Relaxed structures from a DFT study of B on C's site next to N on C's site in SiC (P63mc); 4H polytype, on the hexagonal site of C and the quasi-cubic site of C

They can include metastable forms, forms that only their symmetry keeps from distorting, and reference structures, such as a clean host or a free molecule. Many lattices were held, and may come from another functional. Learned potentials proposed many of the starting structures, and made any amorphous part.

A supercell with the defect (1 B, 78 C, 1 N and 80 Si atoms, charge +1, net moment 1 μB), relaxed in HSE06:
160
Lattice="-6.1558 10.6622 0 7.6948 -2.6655 -10.0772 -12.3116 -5.3311 0" pbc="T T T"
Si 3.071 0.004 -10.073
Si 1.538 2.669 -10.076
Si 0.001 5.328 -10.073
C -6.159 -5.361 -8.209
C -3.059 -5.321 -8.189
C -7.697 -2.671 -8.193
C -4.615 -2.673 -8.19
C -1.538 -2.66 -8.189
C 1.527 -2.661 -8.19
C 4.583 -2.659 -8.204
C -9.238 0.001 -8.193
C -6.151 0 -8.188
C -3.078 -0.004 -8.188
C 0 0.004 -8.188
C 3.075 0.004 -8.186
B -10.813 2.635 -8.227
C -7.657 2.672 -8.188
C -4.603 2.666 -8.188
C -1.541 2.658 -8.188
C 1.539 2.673 -8.186
C -6.15 5.335 -8.189
C -3.079 5.332 -8.189
C -0.021 5.31 -8.187
Si -0.004 -3.553 -7.559
Si -6.151 -3.548 -7.556
Si -3.068 -3.544 -7.557
Si -7.683 -0.884 -7.552
Si -4.613 -0.89 -7.557
Si -1.538 -0.886 -7.56
Si 1.532 -0.886 -7.557
Si 4.602 -0.896 -7.552
Si -6.133 1.779 -7.557
Si -3.074 1.772 -7.559
Si -0.001 1.78 -7.559
Si 3.071 1.78 -7.556
Si -7.678 4.445 -7.552
Si -4.615 4.442 -7.559
Si -1.549 4.429 -7.556
Si 1.53 4.452 -7.553
Si -3.102 7.108 -7.563
Si -4.581 -6.162 -7.513
Si -9.168 1.793 -7.523
Si -0.063 7.087 -7.531
C -7.697 -6.224 -5.663
C -9.236 -3.553 -5.664
C -6.158 -3.56 -5.667
C -3.079 -3.557 -5.665
C -10.776 -0.881 -5.661
C -7.694 -0.89 -5.662
C -4.617 -0.893 -5.66
C -1.541 -0.889 -5.663
C 1.534 -0.887 -5.659
C -6.152 1.776 -5.662
C -3.079 1.773 -5.661
C -0.002 1.779 -5.662
C -7.693 4.441 -5.658
C -4.618 4.442 -5.663
C -1.545 4.437 -5.657
C -6.158 7.107 -5.664
C -3.083 7.108 -5.668
C -12.338 1.768 -5.636
C -9.218 1.775 -5.642
C -10.77 4.454 -5.644
Si -6.164 -5.333 -5.03
Si -7.698 -2.667 -5.04
Si -4.616 -2.669 -5.04
Si -1.54 -2.668 -5.046
Si -9.233 -0.002 -5.033
Si -6.154 0.001 -5.039
Si -3.078 -0.001 -5.045
Si -0.005 0.004 -5.045
Si 3.076 0.001 -5.044
Si -10.78 2.656 -5.044
Si -7.685 2.668 -5.027
Si -4.616 2.667 -5.041
Si -1.541 2.662 -5.044
Si 1.539 2.673 -5.046
Si -9.224 5.333 -5.027
Si -6.154 5.332 -5.039
Si -3.081 5.331 -5.041
Si -0.008 5.328 -5.03
Si -4.619 7.996 -5.045
Si -1.55 7.994 -5.026
C -9.231 -5.331 -3.158
C -10.77 -2.66 -3.159
C -7.693 -2.666 -3.151
C -4.617 -2.666 -3.15
C -10.774 2.663 -3.151
C -7.699 7.993 -3.159
C -4.615 7.996 -3.157
C -12.313 -0.005 -3.141
C -9.232 -0.001 -3.146
C -6.155 0 -3.149
C -3.077 0.002 -3.139
C -0.007 0.005 -3.137
C -13.856 2.667 -3.14
C -7.69 2.668 -3.142
C -4.617 2.668 -3.15
C -1.54 2.662 -3.137
C -12.313 5.331 -3.146
C -9.232 5.331 -3.144
C -6.155 5.333 -3.149
C -3.078 5.332 -3.149
Si -1.547 0.892 -2.56
Si -10.759 -4.433 -2.542
Si -7.694 -4.441 -2.52
Si -12.304 -1.777 -2.525
Si -9.229 -1.775 -2.521
Si -6.154 -1.776 -2.521
Si -3.076 -1.783 -2.527
Si -13.85 0.889 -2.518
Si -10.771 0.887 -2.52
Si -7.693 0.891 -2.519
Si -4.622 0.895 -2.526
Si -15.391 3.557 -2.52
Si -12.311 3.553 -2.518
Si -9.234 3.552 -2.519
Si -6.155 3.559 -2.517
Si -3.084 3.558 -2.526
Si -10.771 6.219 -2.519
Si -7.693 6.219 -2.519
Si -4.617 6.221 -2.522
Si -6.157 8.872 -2.542
C -10.776 -4.431 -0.661
N -1.559 0.899 -0.669
C -6.167 8.88 -0.659
C -12.315 -1.8 -0.626
C -9.231 -1.777 -0.624
C -6.151 -1.774 -0.624
C -13.849 0.886 -0.622
C -10.773 0.881 -0.623
C -7.688 0.891 -0.624
C -4.601 0.896 -0.628
C -3.072 3.538 -0.627
C -15.391 3.557 -0.623
C -12.309 3.555 -0.622
C -9.234 3.552 -0.623
C -6.153 3.558 -0.621
C -13.852 6.221 -0.624
C -10.768 6.226 -0.624
C -7.695 6.222 -0.623
C -4.615 6.221 -0.625
C -9.219 8.902 -0.629
Si 0.013 -0.007 -0.064
Si -10.764 -2.669 -0.003
Si -7.692 -2.666 -0.001
Si -12.313 -0.004 -0.003
Si -9.231 0 -0.002
Si -6.157 -0.001 0
Si -3.099 -0.009 0.001
Si -13.85 2.667 -0.002
Si -10.774 2.662 -0.001
Si -7.696 2.667 -0.001
Si -1.538 2.675 -0.01
Si -15.391 5.331 -0.003
Si -12.31 5.332 -0.001
Si -9.235 5.329 -0.001
Si -3.075 5.332 -0.006
Si -10.773 8 0.001
Si -4.618 8.004 -0.008
